Relaxed structures from a DFT study of HF adsorbed on Mo(110)

They can include metastable forms and reference structures, such as a clean host or a free molecule. Learned potentials proposed many of the starting structures, and made any amorphous part.

A slab (FHMo64), relaxed in rev-vdW-DF2 with the first 32 atoms held:
66
Lattice="10.9074 0 0 -3.6358 10.2836 0 0 0 22.5" pbc="T T F"
Mo 0 0 6
Mo 2.727 0 6
Mo 5.454 0 6
Mo 8.181 0 6
Mo -0.909 2.571 6
Mo 1.818 2.571 6
Mo 4.545 2.571 6
Mo 7.272 2.571 6
Mo -1.818 5.142 6
Mo 0.909 5.142 6
Mo 3.636 5.142 6
Mo 6.363 5.142 6
Mo -2.727 7.713 6
Mo 0 7.713 6
Mo 2.727 7.713 6
Mo 5.454 7.713 6
Mo 0.909 1.285 8.226
Mo 3.636 1.285 8.226
Mo 6.363 1.285 8.226
Mo 9.089 1.285 8.226
Mo 0 3.856 8.226
Mo 2.727 3.856 8.226
Mo 5.454 3.856 8.226
Mo 8.181 3.856 8.226
Mo -0.909 6.427 8.226
Mo 1.818 6.427 8.226
Mo 4.545 6.427 8.226
Mo 7.272 6.427 8.226
Mo -1.818 8.998 8.226
Mo 0.909 8.998 8.226
Mo 3.636 8.998 8.226
Mo 6.363 8.998 8.226
Mo 2.727 0.001 10.466
Mo 5.455 0.001 10.462
Mo -0.908 2.571 10.465
Mo 1.82 2.573 10.457
Mo 4.545 2.572 10.462
Mo 7.272 2.571 10.461
Mo -1.817 5.143 10.462
Mo 0.91 5.142 10.462
Mo 3.639 5.146 10.464
Mo 6.363 5.141 10.463
Mo 0 7.713 10.461
Mo 2.726 7.713 10.463
Mo 5.453 7.712 10.46
Mo 8.173 7.717 10.467
Mo 4.551 10.278 10.466
Mo 7.269 10.28 10.467
Mo 0.918 1.299 12.602
Mo 3.636 1.286 12.602
Mo 6.364 1.288 12.599
Mo 9.098 1.304 12.588
Mo 0 3.857 12.603
Mo 2.724 3.853 12.598
Mo 5.454 3.852 12.598
Mo 8.181 3.86 12.599
Mo -0.907 6.429 12.599
Mo 1.814 6.426 12.598
Mo 4.538 6.417 12.595
Mo 7.269 6.421 12.587
Mo -1.803 9.011 12.588
Mo 0.912 9 12.599
Mo 3.631 8.994 12.586
Mo 6.36 8.994 12.65
H 7.067 10.063 14.781
F 6.556 9.287 15.069

A slab (FHMo64), relaxed in rev-vdW-DF2 with the first 32 atoms held:
66
Lattice="10.9074 0 0 -3.6358 10.2836 0 0 0 22.5" pbc="T T F"
Mo 0 0 6
Mo 2.727 0 6
Mo 5.454 0 6
Mo 8.181 0 6
Mo -0.909 2.571 6
Mo 1.818 2.571 6
Mo 4.545 2.571 6
Mo 7.272 2.571 6
Mo -1.818 5.142 6
Mo 0.909 5.142 6
Mo 3.636 5.142 6
Mo 6.363 5.142 6
Mo -2.727 7.713 6
Mo 0 7.713 6
Mo 2.727 7.713 6
Mo 5.454 7.713 6
Mo 0.909 1.285 8.226
Mo 3.636 1.285 8.226
Mo 6.363 1.285 8.226
Mo 9.089 1.285 8.226
Mo 0 3.856 8.226
Mo 2.727 3.856 8.226
Mo 5.454 3.856 8.226
Mo 8.181 3.856 8.226
Mo -0.909 6.427 8.226
Mo 1.818 6.427 8.226
Mo 4.545 6.427 8.226
Mo 7.272 6.427 8.226
Mo -1.818 8.998 8.226
Mo 0.909 8.998 8.226
Mo 3.636 8.998 8.226
Mo 6.363 8.998 8.226
Mo 2.726 -0.001 10.461
Mo 5.452 0.001 10.463
Mo 8.182 0.004 10.469
Mo 10.902 0.004 10.467
Mo 1.823 2.575 10.455
Mo 4.546 2.571 10.461
Mo 7.277 2.567 10.466
Mo 9.996 2.568 10.469
Mo -1.819 5.144 10.463
Mo 0.908 5.139 10.466
Mo 3.636 5.142 10.461
Mo 6.363 5.141 10.461
Mo -2.726 7.714 10.461
Mo -0.002 7.714 10.465
Mo 2.729 7.715 10.466
Mo 5.451 7.706 10.455
Mo 0.931 1.286 12.576
Mo 3.636 1.287 12.602
Mo 6.359 1.279 12.593
Mo 0.007 3.864 12.596
Mo 2.728 3.856 12.597
Mo 5.451 3.859 12.597
Mo 8.186 3.863 12.593
Mo -0.913 6.434 12.597
Mo 1.82 6.426 12.6
Mo 4.546 6.426 12.597
Mo 7.271 6.427 12.602
Mo -1.822 9.002 12.615
Mo 0.902 9 12.597
Mo 3.632 8.989 12.596
Mo 6.369 8.978 12.576
Mo 9.065 1.304 12.655
H 10.202 0.498 14.828
F 9.445 1.037 15.097

A slab (FHMo64), relaxed in rev-vdW-DF2 with the first 32 atoms held:
66
Lattice="10.9074 0 0 -3.6358 10.2836 0 0 0 22.5" pbc="T T F"
Mo 0 0 6
Mo 2.727 0 6
Mo 5.454 0 6
Mo 8.181 0 6
Mo -0.909 2.571 6
Mo 1.818 2.571 6
Mo 4.545 2.571 6
Mo 7.272 2.571 6
Mo -1.818 5.142 6
Mo 0.909 5.142 6
Mo 3.636 5.142 6
Mo 6.363 5.142 6
Mo -2.727 7.713 6
Mo 0 7.713 6
Mo 2.727 7.713 6
Mo 5.454 7.713 6
Mo 0.909 1.285 8.226
Mo 3.636 1.285 8.226
Mo 6.363 1.285 8.226
Mo 9.089 1.285 8.226
Mo 0 3.856 8.226
Mo 2.727 3.856 8.226
Mo 5.454 3.856 8.226
Mo 8.181 3.856 8.226
Mo -0.909 6.427 8.226
Mo 1.818 6.427 8.226
Mo 4.545 6.427 8.226
Mo 7.272 6.427 8.226
Mo -1.818 8.998 8.226
Mo 0.909 8.998 8.226
Mo 3.636 8.998 8.226
Mo 6.363 8.998 8.226
Mo 0.003 0.003 10.469
Mo 2.722 0.004 10.466
Mo 5.453 0 10.461
Mo -0.904 2.568 10.466
Mo 1.816 2.567 10.469
Mo 4.546 2.57 10.463
Mo 7.272 2.572 10.461
Mo 0.911 5.148 10.455
Mo 3.633 5.14 10.466
Mo 6.364 5.141 10.465
Mo 9.089 5.141 10.461
Mo -2.726 7.712 10.463
Mo 0 7.714 10.461
Mo 2.726 7.713 10.461
Mo 5.455 7.716 10.466
Mo 4.539 10.279 10.455
Mo 3.641 1.292 12.593
Mo 6.363 1.284 12.602
Mo 9.067 1.286 12.576
Mo -0.008 3.877 12.576
Mo 2.731 3.865 12.596
Mo 5.461 3.855 12.597
Mo 8.185 3.853 12.616
Mo -0.908 6.428 12.602
Mo 1.817 6.428 12.597
Mo 4.543 6.429 12.601
Mo 7.275 6.421 12.597
Mo -1.822 8.991 12.593
Mo 0.911 8.996 12.597
Mo 3.635 8.999 12.597
Mo 6.356 8.991 12.596
Mo 0.932 1.269 12.654
H -0.205 2.074 14.816
F 0.552 1.537 15.09

A slab (FHMo64), relaxed in rev-vdW-DF2 with the first 32 atoms held:
66
Lattice="10.9074 0 0 -3.6358 10.2836 0 0 0 22.5" pbc="T T F"
Mo 0 0 6
Mo 2.727 0 6
Mo 5.454 0 6
Mo 8.181 0 6
Mo -0.909 2.571 6
Mo 1.818 2.571 6
Mo 4.545 2.571 6
Mo 7.272 2.571 6
Mo -1.818 5.142 6
Mo 0.909 5.142 6
Mo 3.636 5.142 6
Mo 6.363 5.142 6
Mo -2.727 7.713 6
Mo 0 7.713 6
Mo 2.727 7.713 6
Mo 5.454 7.713 6
Mo 0.909 1.285 8.226
Mo 3.636 1.285 8.226
Mo 6.363 1.285 8.226
Mo 9.089 1.285 8.226
Mo 0 3.856 8.226
Mo 2.727 3.856 8.226
Mo 5.454 3.856 8.226
Mo 8.181 3.856 8.226
Mo -0.909 6.427 8.226
Mo 1.818 6.427 8.226
Mo 4.545 6.427 8.226
Mo 7.272 6.427 8.226
Mo -1.818 8.998 8.226
Mo 0.909 8.998 8.226
Mo 3.636 8.998 8.226
Mo 6.363 8.998 8.226
Mo 0.002 0.007 10.455
Mo -0.909 2.572 10.461
Mo 1.818 2.571 10.461
Mo 4.546 2.574 10.466
Mo 7.273 2.57 10.463
Mo 0.908 5.142 10.461
Mo 3.631 5.138 10.455
Mo 6.366 5.145 10.469
Mo 9.084 5.146 10.466
Mo 0.002 7.712 10.463
Mo 2.728 7.714 10.461
Mo 5.459 7.709 10.467
Mo 8.179 7.709 10.469
Mo -0.912 10.282 10.465
Mo 1.82 10.282 10.465
Mo 4.544 10.283 10.461
Mo 0.908 1.287 12.597
Mo 3.634 1.287 12.6
Mo 6.367 1.279 12.597
Mo 9.091 1.286 12.602
Mo 5.447 3.849 12.597
Mo 0.003 3.854 12.597
Mo 2.726 3.857 12.597
Mo 8.175 3.851 12.593
Mo -0.904 6.434 12.593
Mo 1.818 6.426 12.602
Mo 4.523 6.427 12.576
Mo -1.813 9.008 12.596
Mo 0.916 8.996 12.597
Mo 3.64 8.995 12.616
Mo 6.356 9.02 12.576
Mo 7.297 6.41 12.655
H 6.16 7.221 14.828
F 6.918 6.683 15.096
